Relaxed structures from a DFT study of interstitial O near the interface of amorphous HfO2 on amorphous InGaZn4O7

They can include metastable forms and reference structures, such as a clean host or a free molecule. Learned potentials proposed many of the starting structures, and made any amorphous part.

A periodic cell (Ga22Hf80In22O315Zn88, charge +2), relaxed in HSE06:
527
Lattice="11 11 0 -11 11 0 0 0 26.5684" pbc="T T T"
O -6.621 8.606 0.142
O 4.422 8.641 0.072
O 3.006 6.485 0.602
O -0.024 7.15 0.55
O -0.029 18.144 0.559
O 2.942 17.474 0.652
In 1.513 2.576 0.853
O 6.792 9.003 0.91
O -1.294 9.498 0.929
In 1.446 13.536 0.856
O -1.264 20.534 0.902
O -4.278 8.933 1.014
Zn -10.838 10.847 1.04
Zn 0.111 10.829 1.046
Zn -3.644 7.092 1.14
Zn -3.655 18.129 1.107
O 1.895 10.024 1.241
O -4.804 16.539 1.229
O -4.838 5.558 1.341
Zn 2.884 8.404 1.337
Zn -8.166 8.366 1.444
O -9.105 10.008 1.352
Zn 5.93 12.807 1.417
O 1.343 4.535 1.459
O -5.824 10.996 1.548
O 5.161 11.002 1.511
Zn -5.096 12.804 1.483
O 1.238 15.489 1.461
In 8.002 10.53 1.592
In -3.028 10.429 1.712
Zn 4.44 5.995 1.919
O -0.115 1.631 2.006
O -0.158 12.585 2.04
Zn 4.409 17.033 1.987
Zn 3.31 11.091 2.117
Zn -0.815 7.894 2.209
Zn -7.683 11.085 2.151
Zn -0.839 18.925 2.194
O -3.201 12.404 2.317
O 7.83 12.446 2.316
Zn 5.549 9.196 2.481
O -8.363 12.888 2.479
O 2.602 12.875 2.47
O -5.668 14.3 2.518
Zn -5.506 9.132 2.597
O 5.388 14.225 2.586
O -2.111 4.136 2.693
Zn -4.096 4.362 2.719
O -2.134 15.104 2.696
Zn -4.106 15.391 2.672
Ga -1.685 2.381 2.769
O -2.559 7.252 2.812
O 4.249 7.836 2.775
Ga -1.722 13.347 2.795
O -2.579 18.241 2.785
O -6.829 7.804 2.889
Zn 1.485 5.202 3.226
Zn 1.457 16.174 3.209
O 3.473 5.473 3.609
O -3.971 9.933 3.645
O 7.047 9.967 3.579
O 3.438 16.412 3.617
Zn 0.99 1.867 3.721
O 0.115 6.51 3.674
Zn 0.972 12.857 3.729
In -7.269 14.247 3.748
In 3.725 14.212 3.733
O 0.095 17.501 3.668
O -0.716 9.172 3.943
O -0.75 20.169 3.928
O -7.024 10.561 4.001
O 3.964 10.57 3.97
In -1.975 5.703 4.144
In -1.975 16.695 4.128
O 1.732 3.557 4.433
Zn 8.199 8.666 4.43
Zn -5.241 11.24 4.412
Zn 5.759 11.236 4.388
O 1.713 14.535 4.435
O -1.026 1.881 4.498
Ga 3.703 7.147 4.476
Zn -2.759 8.687 4.51
O -1.05 12.87 4.523
O -3.926 4.873 4.633
O 2.211 8.349 4.597
O -3.945 15.891 4.598
Ga 3.583 18.031 4.629
O 2.161 19.349 4.598
Zn 10.133 10.944 4.73
Ga 0.422 7.939 4.799
Zn -0.838 10.938 4.758
Ga 0.378 18.942 4.787
O -5.978 13.094 5.021
O 4.991 13.076 5.043
O -9.72 11.312 5.087
O 1.283 11.315 5.106
Ga -8.275 10.024 5.171
Ga 2.745 10.045 5.178
Zn -4.626 14.38 5.509
Zn 6.347 14.362 5.506
O -2.745 7.177 5.702
O -5.967 7.395 5.698
O 5.063 7.428 5.657
O -2.734 18.183 5.673
Zn 1.008 4.662 5.94
O -0.987 4.945 5.87
Zn 1.034 15.682 5.915
O -0.97 15.955 5.862
Zn -1.451 3.047 6.103
Zn -4.502 6.143 6.087
O -2.115 10.397 6.114
O 8.903 10.424 6.125
Zn -1.436 14.058 6.115
Zn -4.495 17.154 6.077
O 2.379 17.083 6.272
O 2.276 6.031 6.408
O -5.004 10.862 6.394
O 6.012 10.863 6.374
O 0.05 7.925 6.584
O 0.068 18.913 6.588
Ga 1.185 1.336 6.653
Ga 1.188 12.351 6.667
O -3.238 13.42 6.739
O 7.757 13.42 6.741
Zn -5.651 8.984 6.762
Zn 5.358 9 6.764
Zn -6.333 12.331 6.767
Zn 4.662 12.303 6.779
O 0.441 2.966 6.933
O -7.711 9.507 6.882
O 3.343 9.572 6.878
Ga -3.321 11.507 6.944
Ga 7.68 11.512 6.946
O 0.456 13.992 6.934
O -5.642 15.528 6.898
O 5.355 15.52 6.906
In -1.554 6.548 7.34
In -1.549 17.556 7.332
Zn -0.824 9.556 7.378
O -8.145 12.133 7.406
O 2.845 12.155 7.434
Zn -0.827 20.552 7.37
Zn 3.683 5.271 7.5
Zn 3.698 16.291 7.509
Zn 1.9 7.55 7.64
Zn 1.975 18.639 7.566
O 0.149 0.253 7.719
O 0.115 11.281 7.716
O -3.368 5.512 8.023
O -3.368 16.52 8.005
O -4.663 8.34 8.367
O 6.339 8.338 8.364
In -4.423 14.666 8.436
In 6.577 14.657 8.435
Ga -8.348 10.448 8.466
Ga 2.669 10.443 8.472
O -5.755 13.028 8.505
O 5.243 13.022 8.508
Zn 0.644 3.884 8.728
O -0.307 5.583 8.745
O -3.292 11.252 8.748
Zn 0.636 14.879 8.735
O -0.333 16.561 8.746
O -1.606 8.379 8.764
O 1.468 9.061 8.837
O 7.697 11.258 8.754
O -1.612 19.376 8.754
O 2.608 4.125 8.931
O 3.497 6.88 8.892
O 2.602 15.141 8.913
O 3.485 17.879 8.868
O 1.475 20.06 8.858
Zn -7.681 13.336 9.213
Zn 3.317 13.345 9.216
Ga 0.244 0.906 9.446
Zn -6.375 8.345 9.466
Zn 4.633 8.345 9.47
Ga 0.254 11.902 9.453
In -4.27 6.447 9.63
O -6.81 10.243 9.589
O 4.195 10.239 9.609
Zn -5.253 11.516 9.588
Zn 5.74 11.527 9.609
In -4.255 17.453 9.625
O -0.323 2.575 9.799
In -3.295 9.329 9.8
In 7.706 9.34 9.796
O 2.049 11.74 9.844
O -8.956 11.756 9.833
O -0.3 13.57 9.829
O -5.636 15.887 10.042
O 5.341 15.891 10.051
In -0.058 8.924 10.295
In -0.061 19.919 10.292
O -0.87 10.851 10.395
O 10.122 10.852 10.386
Zn -2.745 12.334 10.438
Zn 8.239 12.354 10.439
O -3.63 14.103 10.411
O 7.357 14.123 10.416
In 3.318 5.495 10.466
Ga -0.734 5.92 10.474
In 3.296 16.496 10.465
Ga -0.735 16.904 10.478
O -2.578 6.12 10.895
O -4.961 7.97 10.865
O 6.06 7.978 10.865
O -2.579 17.094 10.904
O -6.937 13.075 11.048
O 4.069 13.078 11.048
O 0.505 7.122 11.104
O -4.103 10.962 11.075
O 6.897 10.972 11.09
O 0.501 18.108 11.096
Zn -5.433 14.321 11.352
Zn 5.561 14.343 11.375
O -2.08 8.857 11.497
In -7.677 10.957 11.514
In 3.338 10.97 11.537
O -2.073 19.853 11.482
Zn -2.59 4.27 11.644
Zn -2.572 15.234 11.646
O -0.592 4.548 11.713
O -0.584 15.532 11.726
Zn -0.27 2.618 11.752
Zn -0.232 13.604 11.784
O -9.406 9.784 11.932
O 1.61 9.789 11.946
O 2.281 4.611 12.072
O 3.716 6.889 12.106
O 2.291 15.586 12.091
O 3.689 17.883 12.095
Zn 2.056 7.936 12.193
Zn -1.568 10.595 12.244
Zn 9.413 10.609 12.228
Zn 2.036 18.936 12.198
O -1.917 12.568 12.305
O 9.062 12.589 12.299
Zn -8.3 13.678 12.348
Zn 2.755 13.663 12.409
Zn -2.703 7.381 12.565
Ga -5.85 7.921 12.571
Ga 5.173 7.941 12.567
O -6.298 9.712 12.585
O 4.706 9.723 12.605
Zn -2.687 18.382 12.55
O 0.997 1.819 12.933
Zn -4.627 10.742 12.918
Zn 6.366 10.788 12.938
O 1.026 12.806 12.987
Zn 0.543 5.45 13.073
Zn 0.559 16.433 13.074
O -5.863 14.992 13.157
O 5.135 15.004 13.188
O -4.472 7.011 13.427
O 6.548 7.03 13.433
O -7.327 11.897 13.436
O 3.734 11.936 13.468
O -2.826 4.104 13.571
Zn 3.471 5.095 13.619
O -2.816 15.054 13.584
Zn 3.472 16.117 13.635
Zn -9.952 10.834 13.672
Zn 1.064 10.833 13.684
O 1.394 7.111 13.816
O -4.482 12.584 13.751
O 6.541 12.62 13.79
O 1.37 18.101 13.812
O -1.456 6.659 13.909
O -0.785 9.95 13.892
Ga -2.744 13.22 13.871
Ga 8.268 13.278 13.876
Zn -4.5 16.085 13.897
O -1.457 17.639 13.899
O -0.808 20.966 13.868
Zn -4.515 5.076 13.988
O -3.831 9.552 14.263
O 7.159 9.603 14.28
O 2.92 3.183 14.357
Zn -0.243 8.1 14.358
O 2.955 14.195 14.414
Zn -0.273 19.115 14.355
O -0.09 4.262 14.624
Zn -6.945 10.215 14.579
Zn 4.09 10.258 14.616
Hf -6.243 13.184 14.601
O -0.068 15.226 14.636
O -6.509 8.172 14.732
Hf 4.812 13.242 14.686
O 4.526 8.19 14.759
Hf 1.094 2.661 14.927
O -8.823 9.695 14.89
O 2.201 9.713 14.901
Hf 1.143 13.659 14.973
O -1.725 12.47 15.208
O 9.311 12.544 15.197
Hf 8.728 10.384 15.339
Hf -1.712 16.218 15.337
Hf -1.726 5.244 15.363
O 3.11 5.745 15.446
Hf 2.604 7.705 15.447
Hf -2.262 10.295 15.351
Hf -4.51 7.836 15.516
Hf 6.51 7.823 15.536
O 3.084 16.745 15.469
Hf 2.549 18.704 15.457
O -3.733 5.899 15.624
O -10.015 11.832 15.556
O 0.986 11.841 15.633
O -3.729 16.822 15.591
O -6.282 11.67 15.993
O 4.762 11.695 16.036
O -5.938 14.715 15.981
O -2.545 8.342 16.132
O 5.102 14.764 16.076
O -2.541 19.376 16.08
O 0.661 8.021 16.206
O 0.617 19.015 16.195
O -2.822 3.756 16.257
O -2.716 14.689 16.319
O -3.558 11.451 16.45
O 7.493 11.51 16.505
O -0.783 21.047 16.606
O -0.797 10.018 16.661
O 1.763 3.307 16.757
Hf 1.31 10.229 16.843
O 1.834 14.285 16.818
Hf -9.697 10.28 16.852
O -5.619 6.578 17.024
O 5.452 6.556 17.041
O -5.155 9.104 16.988
O 5.891 9.116 17
Hf 3.302 4.619 17.129
O -1.158 6.044 17.131
Hf 3.402 15.617 17.135
O -1.068 17.05 17.06
O -8.097 8.772 17.212
O 2.944 8.754 17.209
Hf -4.508 15.552 17.2
Hf -2.379 12.921 17.27
Hf 8.669 13.071 17.297
Hf -4.39 4.767 17.403
Hf -1.005 19.142 17.432
Hf -0.93 8.056 17.482
Hf -5.208 11.057 17.61
Hf 5.852 11.105 17.654
O -9.038 11.716 18.049
O -0.787 3.529 18.124
O 2.103 11.583 18.068
O -0.791 1.068 18.232
Hf -6.528 7.923 18.202
Hf 4.544 7.944 18.193
O -0.737 12.119 18.222
O -0.436 14.718 18.237
O 2.988 6.237 18.301
O -3.91 13.837 18.304
O 2.974 17.228 18.327
O 7.292 14.031 18.435
O -6.178 15.209 18.434
Hf 0.906 2.318 18.464
Hf 1.098 13.175 18.484
O 4.909 15.321 18.521
O -2.967 17.812 18.578
O 0.335 20.441 18.641
O 0.302 9.46 18.684
O -3.321 16.432 18.747
O -3.292 5.914 18.767
O -2.245 8.733 18.936
O -3.379 11.384 18.852
O 7.616 11.531 18.938
O 8.791 8.943 18.956
O -6.227 9.856 18.985
O 4.803 9.899 18.985
O 2.281 3.841 19.125
Hf -1.271 16.478 19.139
Hf -1.449 5.122 19.214
O -5.929 12.427 19.185
O 5.092 12.529 19.184
O -1.512 14.366 19.157
O 2.393 14.794 19.202
O 0.339 6.932 19.354
O 0.319 17.901 19.35
Hf -1.55 10.642 19.562
Hf 9.468 10.751 19.593
O -5.352 7.439 19.852
O 5.721 7.527 19.873
Hf -6.905 14.187 20.03
Hf 1.873 5.717 20.064
Hf 4.241 14.252 20.098
Hf 1.926 16.686 20.089
Hf -3.871 12.959 20.24
Hf -3.319 7.714 20.289
Hf 7.73 7.935 20.391
Hf 1.091 8.794 20.382
Hf 7.272 13.086 20.389
Hf 1.084 19.799 20.357
O 0.699 2.004 20.493
O -2.314 3.733 20.506
Hf 4.39 11.018 20.548
O 0.764 12.976 20.469
O 2.815 7.6 20.607
O -8.571 10.304 20.584
O 2.435 10.322 20.608
Hf -6.629 10.95 20.56
O 2.782 18.59 20.601
O -0.002 4.711 20.717
O -0.099 15.75 20.741
O -1.999 12.234 20.75
O -1.966 6.468 20.934
O 9.059 12.24 20.885
O -2.04 17.463 20.933
O -0.088 10.386 21.077
O -5.238 14.317 21.07
O 5.921 14.487 21.136
O -0.064 21.389 21.079
O 3.51 4.902 21.155
O -7.65 12.64 21.182
O 3.387 12.687 21.229
O 3.589 16.021 21.19
O -2.603 9.602 21.296
O 8.409 9.664 21.357
O -4.778 11.533 21.393
O 6.211 11.556 21.387
Hf -0.862 13.792 21.446
Hf -0.849 2.813 21.564
O -2.874 14.373 21.575
Hf -6.27 7.429 21.69
Hf 4.726 7.533 21.675
O -6.241 9.486 21.938
O 4.733 9.55 21.944
Hf -9.38 11.717 21.867
Hf 1.639 11.724 21.888
O -0.02 8.049 22.089
O -0.023 19.026 22.054
O -4.244 8.031 22.159
O 6.736 8.112 22.228
O 1.428 5.992 22.303
O 1.422 16.972 22.306
Hf -0.751 5.943 22.467
O 5.785 5.95 22.523
Hf -0.768 16.937 22.473
O -5.236 5.946 22.66
Hf -4.349 10.072 22.743
O 7.777 13.539 22.722
Hf -4.408 15.196 22.724
Hf 6.616 10.171 22.786
O 1.714 3.242 22.948
Hf -1.094 9.936 22.873
Hf 9.939 9.954 22.899
O -0.155 12.277 22.855
O -0.116 1.192 22.962
O -9.367 9.772 23.045
O 1.777 14.292 22.968
Hf 6.564 15.126 23.009
Hf 2.947 4.666 23.11
O 1.64 9.775 23.079
O -0.672 14.95 23.138
Hf 2.978 15.73 23.144
O -0.682 4.003 23.204
O -2.69 5.57 23.444
O 3.606 7.352 23.354
O -2.667 16.588 23.448
O 3.571 18.282 23.358
Hf 1.563 7.745 23.477
O -2.695 11.087 23.512
Hf 1.551 18.746 23.457
O 8.331 10.953 23.628
O -6.367 14.531 23.579
O 4.646 14.543 23.658
O -2.196 8.418 23.827
O -8.56 12.008 23.799
O -2.106 19.349 23.812
O 2.305 12.036 23.855
Hf -3.874 7.127 24.12
Hf -3.821 18.168 24.118
O -5.195 11.613 24.202
O 5.766 11.63 24.227
Hf 0.58 2.482 24.519
O -0.047 6.782 24.468
O -4.922 8.932 24.514
O 6.098 8.943 24.533
Hf 0.548 13.499 24.472
O -0.015 17.771 24.475
O -3.772 14.469 24.557
Hf 7.775 12.585 24.691
O 2.475 5.723 24.809
O -0.228 9.756 24.786
Hf -6.857 12.92 24.81
Zn -1.845 15.127 24.777
O -0.173 20.742 24.799
Zn -1.805 4.195 24.903
Hf -3.305 12.425 24.888
Hf 4.048 12.948 24.869
O 2.458 16.696 24.864
O 7.238 14.663 25.004
O -1.419 2.159 25.113
Hf -9.097 10.464 25.051
Hf 1.855 10.454 25.11
O -1.488 13.118 25.075
O 5.651 6.12 25.181
O -5.384 6.158 25.261
O 2.149 8.407 25.306
O 2.182 19.436 25.27
Hf 3.958 7.179 25.426
Hf -7.102 7.152 25.477
O 2.534 2.93 25.619
O 2.407 13.954 25.618
O 0.076 4.133 25.73
Hf -1.137 8.157 25.669
O 3.705 11.081 25.747
O -0.023 15.136 25.689
Hf -1.106 19.158 25.668
O -7.257 11.071 25.762
O -2.794 7.06 25.927
O -2.781 18.076 25.921
O 0.87 0.954 26.05
Hf -5.443 10.131 26.141
Hf 5.588 10.233 26.069
O 0.79 11.95 26.063
Zn -5.031 15.414 26.113
O 7.294 11.449 26.346
O -5.549 13.541 26.253
Zn 5.931 15.439 26.283
Hf 1.14 5.701 26.391
O -3.643 11.23 26.395
O 5.151 13.628 26.356
Hf 1.079 16.653 26.395
